Relaxed structures: Sc6MnAs2

One point defect at a time was put into Sc6MnAs2: H interstitial; O interstitial. The perfect cell has 27 atoms. Its lattice was held, and the atoms relaxed.

Sc6MnAs2 (P-62m), relaxed in r2SCAN+rVV10:
{"group": "P-62m", "cell": {"a": 7.255, "c": 3.868}, "sites": [["As", "2d", "1/3", "2/3", 0.5], ["Mn", "1a", 0, 0, 0], ["Sc", "3f", 0, 0.4041, 0], ["Sc", "3g", 0, 0.7602, 0.5]]}

A neutral H interstitial in Sc6MnAs2 (P-62m), 27-atom cell, relaxed in r2SCAN:
28
Lattice="-3.6371 6.2996 3.8842 -3.6371 -6.2996 3.8842 7.2742 0 3.8842" pbc="T T T"
Sc 0.862 1.471 1.933
Sc 0.881 -1.534 2.032
Sc -1.736 -0.019 1.952
Sc -1.469 -2.558 3.905
Mn -0.011 0.006 3.899
Sc 2.942 -0.014 3.899
Sc -1.471 2.514 3.871
H -3.042 4.512 3.881
Mn -3.618 6.174 3.882
As 0 -4.22 5.831
As -3.647 -2.12 5.824
As 3.646 -2.125 5.836
Sc 0.869 -1.514 5.835
Sc -1.749 -0.012 5.827
Sc 0.873 1.505 5.823
As -3.646 2.088 5.839
As 3.639 2.081 5.811
As -0.008 4.191 5.819
Sc -1.485 -2.565 7.747
Sc 2.179 -3.79 7.759
Sc -4.315 0.009 7.767
Mn -0.013 0.007 7.756
Sc 2.946 0 7.756
Sc -1.456 2.523 7.79
Sc 2.17 3.742 7.769
Sc 0.878 -1.532 9.612
Sc -1.741 -0.018 9.7
Sc 0.87 1.476 9.722

A neutral H interstitial in Sc6MnAs2 (P-62m), 27-atom cell, relaxed in PBEsol:
28
Lattice="-3.6062 6.2461 3.8235 -3.6062 -6.2461 3.8235 7.2124 0 3.8235" pbc="T T T"
Sc -1.725 -0.018 1.922
Sc 0.861 1.468 1.908
Sc 0.878 -1.522 2.003
Sc -1.459 -2.542 3.841
Mn -0.012 0.005 3.837
Sc 2.925 -0.014 3.837
Sc -1.468 2.508 3.817
H -3.044 4.471 3.821
Mn -3.59 6.146 3.822
As 0.003 -4.185 5.739
As -3.613 -2.104 5.732
As 3.615 -2.108 5.743
Sc 0.865 -1.506 5.743
Sc -1.74 -0.013 5.735
Sc 0.867 1.492 5.73
As -3.613 2.07 5.747
As 3.61 2.065 5.721
As -0.004 4.152 5.731
Sc 2.161 -3.757 7.636
Sc -1.47 -2.548 7.631
Sc -4.279 -0.004 7.646
Mn -0.013 0.007 7.635
Sc 2.929 -0.002 7.635
Sc 2.153 3.701 7.646
Sc -1.446 2.504 7.664
Sc 0.877 -1.524 9.461
Sc -1.731 -0.021 9.547
Sc 0.869 1.47 9.566

A neutral H interstitial in Sc6MnAs2 (P-62m), 27-atom cell, relaxed in r2SCAN+rVV10:
28
Lattice="-3.6275 6.283 3.868 -3.6275 -6.283 3.868 7.255 0 3.868" pbc="T T T"
Sc -1.734 -0.018 1.943
Sc 0.861 1.471 1.925
Sc 0.881 -1.532 2.026
Sc -1.467 -2.552 3.889
Mn -0.012 0.006 3.882
Sc 2.937 -0.013 3.883
Sc -1.471 2.513 3.855
H -3.029 4.492 3.865
Mn -3.607 6.157 3.866
As -0.001 -4.209 5.807
As -3.637 -2.114 5.799
As 3.636 -2.119 5.812
Sc 0.868 -1.514 5.811
Sc -1.749 -0.011 5.802
Sc 0.871 1.503 5.799
As -3.636 2.083 5.815
As 3.629 2.076 5.786
As -0.008 4.18 5.796
Sc 2.172 -3.778 7.726
Sc -1.483 -2.56 7.716
Sc -4.302 0.007 7.735
Mn -0.014 0.007 7.724
Sc 2.941 0.001 7.724
Sc 2.163 3.73 7.737
Sc -1.453 2.518 7.758
Sc 0.878 -1.531 9.57
Sc -1.74 -0.017 9.661
Sc 0.87 1.476 9.683

A neutral O interstitial in Sc6MnAs2 (P-62m), 27-atom cell, relaxed in r2SCAN:
28
Lattice="-3.6371 6.2996 3.8842 -3.6371 -6.2996 3.8842 7.2742 0 3.8842" pbc="T T T"
Sc -1.748 -0.004 1.956
Sc 0.839 1.49 1.956
Sc 0.865 -1.542 2.081
Sc -1.499 -2.555 3.894
Mn -0.033 0.013 3.921
Sc 2.924 -0.002 3.894
Sc -1.547 2.635 3.899
O -2.629 4.509 3.89
As -0.027 -4.241 5.813
As -3.622 -2.124 5.766
As 3.648 -2.119 5.813
Sc 0.858 -1.531 5.822
Sc -1.773 0 5.833
Sc 0.848 1.513 5.833
As 3.612 2.052 5.766
As -3.681 2.044 5.904
As 0.032 4.188 5.904
Sc 2.175 -3.812 7.741
Mn -0.021 -0.008 7.738
Sc -1.517 -2.567 7.754
Sc -4.438 -0.125 7.769
Sc 2.943 0.008 7.754
Sc -1.474 2.51 7.782
Sc 2.289 3.759 7.769
Mn 3.626 6.275 7.759
Sc 0.876 -1.562 9.577
Sc -1.761 -0.019 9.688
Sc 0.858 1.494 9.688

A neutral O interstitial in Sc6MnAs2 (P-62m), 27-atom cell, relaxed in PBEsol:
28
Lattice="-3.6062 6.2461 3.8235 -3.6062 -6.2461 3.8235 7.2124 0 3.8235" pbc="T T T"
Sc -1.736 -0.006 1.923
Sc 0.835 1.478 1.923
Sc 0.862 -1.536 2.07
Sc -1.489 -2.539 3.836
Sc 2.905 -0.001 3.836
Sc -1.539 2.621 3.836
O -2.616 4.488 3.828
Mn -0.037 0.02 3.859
As -0.028 -4.207 5.719
As -3.596 -2.106 5.672
As 3.62 -2.101 5.719
Sc 0.85 -1.516 5.73
Sc -1.76 -0.003 5.742
Sc 0.844 1.501 5.742
As 3.584 2.04 5.672
As -3.646 2.025 5.82
As 0.031 4.148 5.82
Sc 2.155 -3.776 7.615
Sc -1.514 -2.551 7.629
Sc -4.39 -0.129 7.649
Mn -0.024 -0.002 7.618
Sc 2.929 0.014 7.629
Sc 2.269 3.715 7.648
Mn 3.597 6.219 7.636
Sc -1.463 2.489 7.668
Sc 0.871 -1.553 9.404
Sc -1.75 -0.021 9.538
Sc 0.855 1.483 9.538

A neutral O interstitial in Sc6MnAs2 (P-62m), 27-atom cell, relaxed in r2SCAN+rVV10:
28
Lattice="-3.6275 6.283 3.868 -3.6275 -6.283 3.868 7.255 0 3.868" pbc="T T T"
Sc -1.746 -0.004 1.947
Sc 0.838 1.488 1.947
Sc 0.864 -1.54 2.078
Sc -1.496 -2.551 3.878
Mn -0.035 0.016 3.905
Sc 2.919 -0.002 3.878
Sc -1.542 2.627 3.883
O -2.623 4.498 3.873
As -3.613 -2.118 5.742
As 3.603 2.048 5.742
As -0.028 -4.23 5.789
As 3.639 -2.113 5.789
Sc 0.857 -1.529 5.797
Sc -1.771 -0.001 5.81
Sc 0.848 1.511 5.81
As -3.67 2.039 5.881
As 0.031 4.176 5.881
Sc 2.168 -3.799 7.707
Sc -1.517 -2.563 7.721
Sc -4.425 -0.126 7.737
Mn -0.021 -0.008 7.706
Sc 2.939 0.01 7.721
Sc 2.284 3.747 7.737
Mn 3.616 6.259 7.726
Sc -1.471 2.504 7.751
Sc 0.875 -1.561 9.531
Sc -1.76 -0.019 9.648
Sc 0.858 1.493 9.648
